Relaxed structures: P42/mnm IrO2(100) on Pnma MoO3(100)

5 cells of IrO2(100) on 5 of MoO3(100), with [01-1] along [011]; the film is strained by +3.9% and −2.0% in the plane and −0.9% along its normal. The learned potential PET-MAD placed the film on the substrate, for up to three pairs of terminations. DFT then relaxed up to 6 Å on each side of the interface, with the rest of the substrate held and the rest of the film rigid, and the same atoms of each slab alone.

The strained slab of P42/mnm IrO2(100) alone (30 Ir and 60 O atoms), relaxed in r2SCAN+rVV10:
90
Lattice="3.6869 3.9015 0 -11.0606 7.8029 0 0 0 26.88" pbc="T T F"
O -0.111 0.459 7.005
O -0.849 3.58 7.005
O -6.011 5.921 7.005
O -1.586 6.701 7.005
O -6.748 9.042 7.005
Ir 0.193 2.16 7.912
Ir -4.969 4.501 7.912
Ir -0.545 5.281 7.912
Ir -5.706 7.622 7.912
Ir -6.444 10.743 7.912
O -3.691 3.151 8.708
O 0.734 3.931 8.708
O -4.428 6.271 8.708
O -9.589 8.613 8.708
O -5.165 9.393 8.708
O -1.12 2.008 9.307
O -1.857 5.129 9.307
O -7.019 7.47 9.307
O -2.594 8.25 9.307
O -7.756 10.591 9.307
Ir -2.363 3.379 10.111
Ir 2.061 4.16 10.111
Ir -7.525 5.72 10.111
Ir -3.101 6.5 10.111
Ir -8.262 8.841 10.111
O 1.584 2.42 10.947
O -3.578 4.761 10.947
O 0.846 5.541 10.947
O -8.739 7.101 10.947
O -4.315 7.882 10.947
O -0.253 0.475 11.503
O -0.991 3.597 11.503
O -6.153 5.938 11.503
O -1.728 6.718 11.503
O -6.89 9.059 11.503
Ir 0.221 2.213 12.337
Ir -4.94 4.554 12.337
Ir -0.516 5.334 12.337
Ir -5.678 7.675 12.337
Ir -6.415 10.796 12.337
O -3.721 3.175 13.16
O 0.703 3.955 13.16
O -4.459 6.296 13.16
O -9.62 8.637 13.16
O -5.196 9.417 13.16
O -1.142 2.006 13.722
O -1.879 5.127 13.722
O -7.041 7.468 13.722
O -2.617 8.248 13.722
O -7.778 10.589 13.722
Ir -2.364 3.393 14.55
Ir 2.06 4.174 14.55
Ir -7.526 5.734 14.55
Ir -3.102 6.515 14.55
Ir -8.263 8.855 14.55
O 1.586 2.438 15.399
O -3.575 4.779 15.399
O 0.849 5.559 15.399
O -8.737 7.12 15.399
O -4.313 7.9 15.399
O -0.253 0.485 15.925
O -0.991 3.606 15.925
O -6.152 5.947 15.925
O -1.728 6.727 15.925
O -6.889 9.068 15.925
Ir 0.22 2.22 16.783
Ir -4.942 4.561 16.783
Ir -0.518 5.341 16.783
Ir -5.679 7.682 16.783
Ir -6.417 10.803 16.783
O -3.739 3.175 17.642
O 0.685 3.955 17.642
O -4.477 6.296 17.642
O -9.638 8.637 17.642
O -5.214 9.417 17.642
O -1.13 1.99 18.158
O -1.867 5.111 18.158
O -7.029 7.452 18.158
O -2.605 8.232 18.158
O -7.766 10.573 18.158
Ir -2.393 3.353 18.992
Ir 2.031 4.133 18.992
Ir -7.554 5.694 18.992
Ir -3.13 6.474 18.992
Ir -8.292 8.815 18.992
O 1.862 2.461 19.972
O -3.3 4.802 19.972
O 1.125 5.582 19.972
O -8.461 7.143 19.972
O -4.037 7.923 19.972
